Relaxed structures from a DFT study of these cases:
- Ge on In's site with added H near the interface of amorphous HfO2 on amorphous In3GaZn2O8
- Ge on In's site near the interface of amorphous HfO2 on amorphous In3GaZn2O8

They can include metastable forms and reference structures, such as a clean host or a free molecule. Learned potentials proposed many of the starting structures, and made any amorphous part.

A periodic cell (Ga10GeHHf40In29O160Zn20, charge +1, net moment 1 μB), relaxed in r2SCAN:
261
Lattice="11 0 0 0 11 0 0 0 26.6804" pbc="T T T"
O 4.338 5.741 0.316
In 1.72 9.255 0.253
O 5.05 0.013 0.508
Ga 0.836 4.08 0.74
O 3.471 8.262 0.715
In 9.623 1.836 0.941
O 10.505 5.389 0.897
Zn 5.017 1.88 1.078
O 0.41 7.777 1.118
O 6.996 5.306 1.402
Zn 6.901 7.395 1.408
O 7.408 9.642 1.453
O 8.852 7.335 1.576
In 9.598 9.388 1.776
O 0.56 2.614 1.901
O 0.683 10.218 1.881
In 1.86 0.962 2.002
O 1.937 5.04 1.99
In 4.842 9.511 1.955
In 3.65 6.504 2.1
Zn 7.198 0.428 2.194
In 8.872 5.247 2.311
O 3.549 2.164 2.433
Zn 5.906 4.115 2.407
Ga 0.728 6.446 2.399
O 9.214 0.404 2.453
O 6.412 2.274 2.467
O 5.382 7.611 2.745
O 9.126 3.191 2.774
O 3.111 10.41 2.952
Zn 3.013 3.805 3.324
O 2.108 7.333 3.299
O 4.595 5.012 3.444
O 5.781 10.722 3.507
O 10.504 5.885 3.655
In 1.501 9.242 3.671
Zn 4.239 0.863 3.832
Zn 7.705 2.404 3.935
O 10.252 9.085 3.878
In 10.975 3.42 3.98
O 0.694 1.303 4.238
O 7.878 5.603 4.219
In 9.949 0.146 4.472
In 5.782 6.54 4.622
In 9.225 7.363 4.633
O 1.845 3.932 4.841
O 8.007 0.681 4.932
O 7.269 8.063 4.91
In 6.659 9.944 5.267
O 3.506 1.39 5.496
O 7.036 3.067 5.666
O 9.805 3.7 5.679
O 3.852 6.885 5.651
Ga 8.081 4.619 5.822
O 1.835 9.267 5.751
In 1.532 1.236 6.207
In 2.581 5.274 6.247
O 6.267 5.436 6.331
Ga 3.401 8.505 6.324
O 4.752 9.757 6.285
O 10.66 0.075 6.492
O 9.895 7.909 6.529
Zn 5.441 3.582 6.837
Ga 4.256 0.447 6.9
In 7.625 1.419 6.935
Zn 0.259 9.202 6.909
O 7.433 10.35 7.191
O 5.559 1.605 7.455
O 8.726 5.32 7.47
O 3.809 4.278 7.56
O 1.045 5.532 7.602
In 10.551 3.983 7.697
O 2.735 0.298 7.912
O 0.847 2.264 7.944
Ga 9.128 7.065 7.919
O 9.046 2.322 8.106
Zn 6.577 5.949 8.12
O 3.079 8.047 8.204
In 10.33 0.582 8.544
H 3.876 7.606 8.565
O 7.492 7.541 8.756
O 0.532 9.734 8.793
O 6.307 4.161 8.906
Zn 1.386 6.666 9.129
In 7.019 9.708 9.083
Zn 2.16 1.897 9.349
O 10.348 6.994 9.291
Zn 5.394 1.288 9.45
In 2.63 9.771 9.518
In 4.308 4.488 9.59
O 4.923 10.355 9.627
O 7.265 1.137 9.733
O 9.072 10.012 9.693
In 7.988 3.307 9.774
O 10.007 4.229 9.815
O 3.985 2.451 9.909
O 5.104 6.638 9.981
Ga 10.485 8.8 10.222
O 2.78 5.838 10.401
O 10.442 1.158 10.521
O 1.269 8.068 10.611
O 2.366 0.368 10.814
Ga 9.752 5.887 10.799
In 7.026 7.102 10.975
O 1.649 2.954 11.144
O 7.957 5.261 11.194
O 6.719 9.138 11.177
In 8.536 0.513 11.268
O 9.159 7.655 11.339
Ge 3.907 7.019 11.356
O 3.668 8.777 11.415
In 10.593 3.001 11.572
Ga 5.152 10.056 11.558
O 8.477 2.661 11.774
Zn 0.771 0.358 11.875
In 3.571 1.891 11.948
O 4.052 4.047 12.108
In 2.017 4.739 12.131
O 10.81 9.67 12.085
O 5.426 0.849 12.234
O 10.875 5.227 12.167
O 5.354 6.721 12.536
In 1.34 8.275 12.709
Zn 8.006 4.178 12.908
O 2.78 6.62 12.919
O 10.804 1.502 13.144
In 9.146 8.77 13.117
O 8.113 10.69 13.103
Ga 4.944 5.052 13.328
O 2.588 0.982 13.576
O 5.141 9.807 13.593
O 10.738 7.456 13.833
O 6.374 4.086 13.85
O 1.218 3.917 13.965
O 7.713 7.64 14.029
Zn 5.883 8.057 14.001
Hf 6.317 0.405 14.229
Zn 3.34 10.35 14.343
O 9.159 4.558 14.413
Hf 10.928 5.549 14.38
Zn 9.719 0.691 14.641
O 2.264 8.703 14.581
Hf 1.142 1.998 14.706
O 4.266 5.306 15.032
O 5.19 1.918 15.116
O 8.017 0.493 15.423
Hf 3.152 7.049 15.435
O 0.441 10.916 15.361
Zn 8.246 6.695 15.575
O 10.394 2.399 15.657
O 4.936 7.968 15.682
Hf 5.785 3.894 15.83
O 1.468 5.951 15.764
O 5.767 10.695 16.109
O 2.435 2.33 16.227
O 9.976 5.945 16.241
O 3.064 10.678 16.276
O 7.449 2.837 16.433
Hf 9.243 3.852 16.44
O 6.896 5.474 16.4
Hf 1.302 9.747 16.702
Hf 4.299 1.157 16.85
O 7.66 7.956 17.039
Hf 5.833 8.94 17.224
O 2.509 7.839 17.268
Hf 7.8 0.953 17.352
O 4.564 3.417 17.359
O 10.799 8.277 17.373
O 0.16 4.12 17.556
Hf 0.633 6.385 17.632
O 9.494 10.701 17.662
Hf 2.058 3.316 17.906
O 9.253 2.109 18.238
O 8.643 4.677 18.205
O 5.928 1.273 18.281
Hf 9.05 8.82 18.341
Hf 7.081 6.028 18.365
O 5.314 7.398 18.438
O 4.497 9.925 18.513
O 7.23 10.05 18.508
O 1.274 10.683 18.474
O 3.354 1.842 18.668
O 2.186 5.204 18.685
O 0.9 2.159 19.119
Hf 10.485 0.585 19.242
O 5.983 4.795 19.321
Hf 5.227 2.988 19.445
Hf 10.076 3.703 19.429
Hf 3.622 8.172 19.402
O 10.69 5.887 19.483
O 8.352 7.208 19.492
O 1.513 7.744 19.744
O 10.016 9.502 19.997
Hf 5.903 10.721 20.041
Hf 2.497 0.686 20.115
O 6.833 2.416 20.477
Hf 1.542 5.799 20.629
O 3.642 6.575 20.642
O 4.519 1.052 20.727
O 9.824 1.97 20.7
O 8.714 4.512 20.71
O 2.722 9.729 20.743
O 5.081 9.051 20.901
O 0.63 0.199 21.009
O 0.492 4.015 21.03
O 4.284 3.694 21.126
Hf 9.303 6.353 21.144
Hf 0.706 9.084 21.197
O 7.342 10.661 21.374
O 2.295 1.942 21.722
O 0.113 6.99 21.865
Hf 7.503 3.469 21.971
Hf 0.309 2.162 22.093
O 8.033 7.613 22.082
Hf 4.408 5.499 22.217
O 6.422 5.191 22.368
O 2.268 5.647 22.521
Hf 3.908 9.142 22.605
Hf 4.152 2.159 22.657
Hf 8.216 9.526 22.656
O 1.968 8.569 22.82
O 10.23 9.398 22.79
O 4.191 0.043 23.11
O 8.871 5.37 23.066
O 6.197 2.356 23.232
O 8.911 2.611 23.26
O 4.809 7.37 23.26
O 4.039 4.057 23.614
O 0.601 0.682 23.717
O 0.445 3.265 23.811
Hf 7.266 6.582 23.794
Hf 1.354 6.867 23.822
O 7.28 8.645 24.249
O 8.618 10.918 24.24
Hf 9.727 4.21 24.538
O 3.218 1.847 24.558
Hf 7.528 1.699 24.667
Hf 10.512 10.249 24.687
O 3.751 9.201 24.847
O 6.132 0.187 24.912
O 10.937 5.909 24.897
O 5.757 5.788 24.982
O 2.806 6.299 25.037
O 0.588 8.502 25.231
Hf 4.124 0.125 25.262
Hf 1.174 1.893 25.27
O 8.042 3.505 25.473
O 8.413 6.255 25.478
Hf 3.857 4.31 25.588
Hf 4.488 7.377 25.585
Hf 7.283 9.881 26.056
O 10.839 0.565 26.192
O 10.597 3.122 26.184
O 9.289 9.143 26.201
O 5.288 3.144 26.345
O 2.168 3.51 26.279
Zn 6.758 4.678 26.286
Hf 10.036 7.111 26.346
O 2.379 0.316 26.498
O 6.046 8.282 26.53
O 7.927 0.956 26.629

A periodic cell (Ga10GeHHf40In29O160Zn20, charge +1, net moment 1 μB), relaxed in r2SCAN:
261
Lattice="11 0 0 0 11 0 0 0 26.6804" pbc="T T T"
O 4.338 5.735 0.319
In 1.717 9.24 0.252
O 5.049 0.015 0.512
Ga 0.833 4.07 0.741
O 3.469 8.254 0.718
In 9.632 1.821 0.946
O 10.504 5.381 0.905
Zn 5.016 1.885 1.068
O 0.407 7.77 1.119
O 6.995 5.299 1.406
Zn 6.898 7.383 1.396
O 7.41 9.627 1.448
O 8.849 7.327 1.563
In 9.591 9.38 1.785
O 0.562 2.598 1.903
In 4.844 9.501 1.945
O 0.675 10.21 1.886
In 1.869 0.947 1.959
O 1.933 5.036 1.985
Zn 7.188 0.427 2.146
In 3.647 6.498 2.103
In 8.87 5.252 2.32
O 3.543 2.161 2.412
Zn 5.906 4.112 2.416
Ga 0.72 6.439 2.4
O 9.201 0.401 2.474
O 6.404 2.27 2.469
O 5.387 7.604 2.744
O 9.122 3.19 2.777
O 3.111 10.409 2.931
Zn 2.999 3.794 3.302
O 2.101 7.324 3.297
O 4.588 4.999 3.455
O 5.786 10.721 3.493
O 10.497 5.895 3.666
In 1.506 9.239 3.67
Zn 4.237 0.858 3.805
Zn 7.716 2.35 3.92
O 10.236 9.071 3.886
In 10.957 3.402 3.977
O 7.877 5.616 4.224
O 0.655 1.302 4.266
In 9.936 0.115 4.502
In 5.769 6.554 4.625
In 9.229 7.361 4.68
O 1.821 3.933 4.81
O 8.004 0.663 4.979
O 7.265 8.055 4.97
In 6.632 9.941 5.264
O 3.506 1.435 5.459
O 7.027 3.047 5.632
O 3.836 6.9 5.616
O 9.798 3.715 5.686
O 1.824 9.301 5.729
Ga 8.082 4.602 5.8
In 1.523 1.243 6.201
In 2.544 5.314 6.182
O 6.25 5.389 6.306
O 4.715 9.762 6.254
Ga 3.362 8.488 6.396
O 10.656 0.05 6.53
Zn 5.342 3.539 6.588
O 9.923 7.915 6.577
Ga 4.238 0.455 6.844
In 7.582 1.421 6.974
Zn 0.315 9.199 6.959
O 7.332 10.356 7.219
O 5.513 1.636 7.44
O 3.765 4.188 7.417
O 8.716 5.346 7.474
O 1.042 5.523 7.588
In 10.546 3.984 7.709
O 2.716 0.315 7.866
O 0.813 2.253 7.946
Zn 6.664 5.932 8.049
Ga 9.22 7.049 7.983
O 9.006 2.372 8.106
O 2.975 8.07 8.161
In 10.283 0.617 8.536
O 7.53 7.495 8.814
O 0.48 9.701 8.897
Zn 1.598 6.752 8.999
O 6.247 4.38 9.114
H 4.373 7.569 9.111
In 6.921 9.606 9.067
Zn 5.342 1.222 9.422
Zn 2.095 1.863 9.373
In 4.209 4.355 9.446
O 10.5 7.073 9.359
In 2.652 9.767 9.427
O 8.946 10.08 9.632
O 7.201 1.299 9.727
O 4.893 10.299 9.684
In 7.944 3.38 9.807
O 9.974 4.269 9.815
O 3.941 2.378 9.908
O 4.87 7.287 9.926
Ga 10.294 8.874 10.173
O 2.918 5.677 10.378
O 10.361 1.155 10.519
O 1.955 7.952 10.665
O 2.343 0.337 10.764
Ga 9.774 5.917 10.814
In 6.969 7.113 11.036
O 1.594 2.918 11.116
In 8.416 0.565 11.239
O 7.969 5.313 11.222
O 6.757 9.172 11.218
Ge 3.61 7.236 11.338
O 9.12 7.69 11.291
In 10.565 2.997 11.593
Ga 5.183 10.062 11.649
Zn 0.734 0.339 11.791
O 8.465 2.696 11.805
O 10.892 9.55 11.903
In 3.571 1.821 11.964
O 3.747 8.934 12.017
In 2.027 4.695 12.103
O 5.473 0.839 12.247
O 3.977 3.898 12.245
O 10.889 5.255 12.163
O 5.244 6.668 12.367
In 1.391 8.352 12.786
Zn 8.008 4.236 12.923
O 2.68 6.597 12.946
O 10.852 1.454 13.121
In 9.133 8.759 13.096
O 8.233 10.704 13.093
Ga 4.902 5.051 13.273
O 2.616 0.914 13.589
O 6.367 4.135 13.824
O 10.73 7.507 13.824
O 5.346 9.859 13.782
O 7.687 7.532 13.912
Zn 5.849 7.989 13.938
O 1.194 3.905 13.951
Hf 6.397 0.464 14.284
Zn 3.449 10.304 14.343
O 9.198 4.556 14.402
Hf 10.954 5.571 14.367
Zn 9.77 0.668 14.62
Hf 1.18 1.982 14.691
O 2.267 8.709 14.686
O 4.288 5.329 15.015
O 5.182 1.932 15.108
O 8.098 0.434 15.431
O 0.482 10.903 15.361
Zn 8.235 6.69 15.535
Hf 3.175 7.035 15.48
O 10.423 2.382 15.636
O 4.96 7.983 15.665
Hf 5.794 3.903 15.798
O 1.475 5.95 15.77
O 2.45 2.339 16.225
O 9.98 5.95 16.226
O 5.883 10.803 16.228
O 3.134 10.68 16.282
O 7.464 2.807 16.374
Hf 9.26 3.83 16.42
O 6.909 5.47 16.389
Hf 1.361 9.743 16.685
Hf 4.334 1.185 16.871
O 7.683 7.974 16.995
Hf 5.852 8.954 17.216
Hf 7.795 0.921 17.348
O 2.565 7.815 17.313
O 4.604 3.419 17.354
O 10.837 8.277 17.365
O 0.156 4.113 17.55
Hf 0.625 6.373 17.632
O 9.5 10.692 17.664
Hf 2.05 3.309 17.905
O 9.253 2.098 18.23
O 8.642 4.657 18.186
O 5.949 1.29 18.335
Hf 9.073 8.81 18.323
Hf 7.09 6.022 18.352
O 5.346 7.408 18.431
O 4.513 9.92 18.526
O 7.247 10.03 18.531
O 1.301 10.684 18.467
O 3.366 1.863 18.68
O 2.183 5.193 18.682
O 0.9 2.153 19.114
Hf 10.498 0.576 19.233
O 5.99 4.814 19.33
Hf 10.065 3.689 19.422
Hf 3.633 8.163 19.394
Hf 5.242 3.003 19.457
O 10.689 5.88 19.478
O 8.363 7.202 19.473
O 1.517 7.736 19.754
O 10.031 9.489 19.988
Hf 5.913 10.716 20.049
Hf 2.51 0.679 20.11
O 6.834 2.444 20.509
Hf 1.543 5.791 20.625
O 3.648 6.564 20.633
O 4.525 1.047 20.738
O 9.829 1.957 20.694
O 8.713 4.51 20.703
O 2.733 9.72 20.742
O 5.095 9.045 20.916
O 0.64 0.192 21.003
O 0.49 4.008 21.025
O 4.279 3.694 21.132
Hf 9.304 6.349 21.134
Hf 0.714 9.078 21.193
O 7.352 10.671 21.386
O 2.299 1.935 21.722
O 0.11 6.979 21.867
Hf 7.513 3.485 21.996
Hf 0.314 2.156 22.084
O 8.036 7.607 22.078
Hf 4.403 5.495 22.215
O 6.417 5.196 22.374
O 2.268 5.644 22.519
Hf 3.911 9.139 22.603
Hf 4.156 2.155 22.656
Hf 8.219 9.52 22.655
O 1.97 8.563 22.821
O 10.231 9.395 22.788
O 4.196 0.038 23.115
O 8.863 5.351 23.063
O 6.2 2.36 23.249
O 8.917 2.6 23.272
O 4.804 7.366 23.268
O 4.036 4.053 23.617
O 0.602 0.675 23.715
O 0.448 3.259 23.809
Hf 7.264 6.576 23.793
Hf 1.352 6.861 23.818
O 7.282 8.636 24.248
O 8.618 10.907 24.25
Hf 9.728 4.203 24.542
O 3.218 1.84 24.56
Hf 7.528 1.694 24.672
Hf 10.515 10.243 24.684
O 6.136 0.178 24.916
O 10.936 5.902 24.897
O 3.747 9.196 24.853
O 5.759 5.786 24.987
O 2.802 6.291 25.039
O 0.588 8.494 25.229
Hf 4.127 0.118 25.26
Hf 1.173 1.891 25.261
O 8.046 3.497 25.482
O 8.414 6.246 25.475
Hf 3.854 4.305 25.588
Hf 4.484 7.37 25.581
Hf 7.289 9.867 26.048
O 10.841 0.562 26.191
O 10.599 3.116 26.187
O 9.294 9.136 26.202
O 5.293 3.141 26.337
O 2.17 3.498 26.285
Zn 6.759 4.672 26.287
Hf 10.034 7.105 26.346
O 2.377 0.301 26.497
O 6.04 8.28 26.529
O 7.924 0.948 26.645

A periodic cell (Ga10GeHHf40In29O160Zn20, charge +1, net moment 1 μB), relaxed in r2SCAN:
261
Lattice="11 0 0 0 11 0 0 0 26.6804" pbc="T T T"
In 1.718 9.247 0.248
O 4.338 5.743 0.315
O 5.045 0.021 0.511
Ga 0.834 4.075 0.741
O 3.469 8.26 0.716
In 9.629 1.829 0.947
O 10.507 5.387 0.904
Zn 5.011 1.886 1.072
O 0.411 7.774 1.118
O 6.999 5.311 1.398
Zn 6.903 7.395 1.393
O 7.409 9.633 1.444
O 8.854 7.333 1.566
In 9.588 9.386 1.782
O 0.56 2.605 1.903
In 4.842 9.508 1.943
O 0.671 10.216 1.876
In 1.864 0.952 1.97
O 1.935 5.038 1.987
Zn 7.191 0.44 2.137
In 3.647 6.503 2.1
In 8.87 5.252 2.314
O 3.541 2.161 2.414
Zn 5.902 4.115 2.386
Ga 0.722 6.441 2.397
O 9.202 0.403 2.47
O 6.406 2.277 2.466
O 5.387 7.61 2.735
O 9.117 3.191 2.774
O 3.105 10.406 2.941
Zn 3.006 3.797 3.306
O 2.101 7.331 3.296
O 4.593 5.002 3.432
O 5.787 10.734 3.478
O 10.502 5.891 3.662
In 1.487 9.241 3.656
Zn 4.237 0.86 3.807
Zn 7.7 2.375 3.933
O 10.241 9.08 3.887
In 10.957 3.409 3.972
O 7.884 5.606 4.22
O 0.661 1.302 4.258
In 9.937 0.13 4.497
In 5.796 6.538 4.596
In 9.237 7.358 4.669
O 1.827 3.921 4.814
O 7.278 8.063 4.918
O 8.007 0.679 4.972
In 6.659 9.949 5.234
O 3.49 1.422 5.456
O 3.855 6.876 5.581
O 7.026 3.056 5.661
O 9.795 3.702 5.679
O 1.816 9.249 5.729
Ga 8.08 4.607 5.812
In 1.52 1.264 6.202
In 2.553 5.297 6.187
O 4.731 9.777 6.195
O 6.265 5.423 6.304
Ga 3.407 8.499 6.253
O 10.67 0.054 6.525
O 9.904 7.917 6.572
Zn 5.39 3.576 6.721
Ga 4.233 0.451 6.839
Zn 0.293 9.196 6.947
In 7.578 1.415 6.978
O 7.336 10.347 7.198
O 5.507 1.62 7.44
O 3.774 4.245 7.467
O 8.726 5.332 7.473
O 1 5.546 7.534
In 10.532 3.976 7.7
O 2.712 0.284 7.857
O 0.826 2.262 7.956
Ga 9.19 7.044 7.969
O 9.02 2.346 8.105
Zn 6.611 5.961 8.068
O 3.108 8.069 8.092
In 10.301 0.604 8.539
H 3.893 7.651 8.524
O 7.516 7.506 8.782
O 0.5 9.67 8.881
O 6.265 4.262 8.952
Zn 1.465 6.605 9.078
In 6.922 9.617 9.053
Zn 5.323 1.241 9.422
Zn 2.113 1.911 9.384
O 10.455 7.05 9.365
In 4.26 4.453 9.503
In 2.658 9.788 9.457
O 8.96 10.066 9.612
O 7.194 1.255 9.706
O 4.876 10.301 9.655
In 7.943 3.356 9.789
O 9.963 4.26 9.816
O 3.951 2.434 9.91
O 4.905 6.934 9.943
Ga 10.286 8.851 10.161
O 2.744 5.603 10.313
O 10.352 1.142 10.522
O 1.976 7.944 10.539
O 2.35 0.365 10.769
Ga 9.706 5.901 10.831
In 6.864 7.089 11.008
In 8.403 0.544 11.232
O 1.58 2.883 11.159
O 7.906 5.288 11.198
Ge 3.621 7.192 11.231
O 6.738 9.174 11.182
O 9.071 7.675 11.288
In 10.541 2.988 11.596
Ga 5.176 10.063 11.637
Zn 0.736 0.343 11.788
O 8.441 2.681 11.796
O 3.735 8.912 11.89
O 10.923 9.522 11.874
In 3.582 1.854 11.964
In 2.004 4.68 12.101
O 5.472 0.844 12.239
O 3.999 3.958 12.202
O 10.844 5.228 12.166
O 5.301 6.716 12.509
In 1.439 8.334 12.739
O 2.701 6.589 12.826
Zn 7.975 4.22 12.92
O 10.842 1.442 13.124
In 9.157 8.745 13.084
O 8.235 10.689 13.089
Ga 4.898 5.083 13.3
O 2.622 0.936 13.589
O 6.341 4.113 13.841
O 10.773 7.494 13.787
O 5.305 9.856 13.754
O 1.192 3.911 13.961
O 7.724 7.612 14.003
Zn 5.867 8 13.966
Hf 6.381 0.453 14.279
O 9.176 4.556 14.4
Hf 10.942 5.57 14.362
Zn 3.43 10.321 14.351
Zn 9.761 0.653 14.614
Hf 1.169 1.982 14.688
O 2.301 8.688 14.651
O 4.263 5.327 15.043
O 5.178 1.921 15.119
O 8.083 0.449 15.425
O 0.481 10.896 15.359
Hf 3.189 7.054 15.521
O 10.411 2.378 15.632
Zn 8.238 6.694 15.567
O 4.974 7.991 15.694
Hf 5.78 3.905 15.81
O 1.471 5.975 15.757
O 2.437 2.321 16.228
O 9.979 5.946 16.222
O 5.873 10.786 16.221
O 3.122 10.668 16.289
O 7.454 2.814 16.39
Hf 9.252 3.827 16.414
O 6.894 5.474 16.399
Hf 1.347 9.747 16.701
Hf 4.327 1.171 16.876
O 7.68 7.962 17.038
Hf 5.859 8.956 17.238
Hf 7.794 0.925 17.346
O 2.564 7.831 17.329
O 4.575 3.416 17.359
O 10.833 8.273 17.373
O 0.16 4.114 17.542
Hf 0.617 6.362 17.623
O 9.504 10.693 17.663
Hf 2.059 3.309 17.901
O 9.251 2.101 18.23
O 8.649 4.666 18.182
O 5.946 1.292 18.33
Hf 9.075 8.814 18.338
Hf 7.093 6.026 18.361
O 5.342 7.412 18.452
O 4.515 9.932 18.535
O 7.253 10.044 18.543
O 1.293 10.688 18.473
O 3.361 1.854 18.683
O 2.179 5.199 18.677
O 0.899 2.161 19.116
Hf 10.492 0.583 19.237
O 5.989 4.807 19.324
Hf 10.068 3.696 19.418
Hf 3.635 8.175 19.408
Hf 5.235 3.002 19.457
O 10.691 5.883 19.478
O 8.367 7.203 19.489
O 1.521 7.747 19.77
O 10.027 9.5 20
Hf 2.505 0.688 20.122
Hf 5.915 10.731 20.057
O 6.829 2.437 20.509
Hf 1.545 5.798 20.624
O 3.65 6.566 20.635
O 4.522 1.056 20.744
O 9.825 1.966 20.694
O 8.71 4.512 20.698
O 2.732 9.732 20.753
O 5.095 9.057 20.923
O 0.636 0.202 21.008
O 0.485 4.015 21.028
O 4.277 3.7 21.133
Hf 9.308 6.347 21.14
Hf 0.714 9.085 21.202
O 7.352 10.678 21.395
O 2.296 1.946 21.729
O 0.112 6.984 21.871
Hf 7.513 3.484 21.99
Hf 0.308 2.164 22.087
O 8.041 7.608 22.083
Hf 4.405 5.502 22.217
O 6.419 5.198 22.371
O 2.269 5.647 22.518
Hf 3.91 9.148 22.61
Hf 4.155 2.164 22.66
Hf 8.221 9.522 22.656
O 1.97 8.569 22.826
O 10.233 9.398 22.793
O 4.194 0.048 23.119
O 8.864 5.352 23.062
O 6.201 2.366 23.25
O 8.92 2.603 23.269
O 4.803 7.372 23.268
O 4.038 4.06 23.618
O 0.602 0.681 23.717
O 0.448 3.266 23.812
Hf 7.267 6.579 23.792
Hf 1.352 6.864 23.816
O 7.281 8.64 24.247
O 8.618 10.91 24.251
Hf 9.73 4.207 24.543
O 3.22 1.851 24.565
Hf 7.53 1.697 24.67
Hf 10.515 10.249 24.687
O 6.135 0.185 24.917
O 10.937 5.906 24.897
O 3.747 9.204 24.854
O 5.759 5.791 24.983
O 2.802 6.295 25.038
O 0.588 8.498 25.23
Hf 4.125 0.127 25.262
Hf 1.173 1.896 25.264
O 8.046 3.501 25.48
O 8.416 6.251 25.474
Hf 3.853 4.311 25.59
Hf 4.484 7.375 25.579
Hf 7.289 9.872 26.045
O 10.838 0.569 26.192
O 10.598 3.122 26.188
O 9.294 9.14 26.2
O 5.291 3.153 26.349
O 2.169 3.504 26.286
Zn 6.761 4.68 26.281
Hf 10.037 7.111 26.345
O 2.375 0.309 26.498
O 6.04 8.286 26.525
O 7.923 0.954 26.644
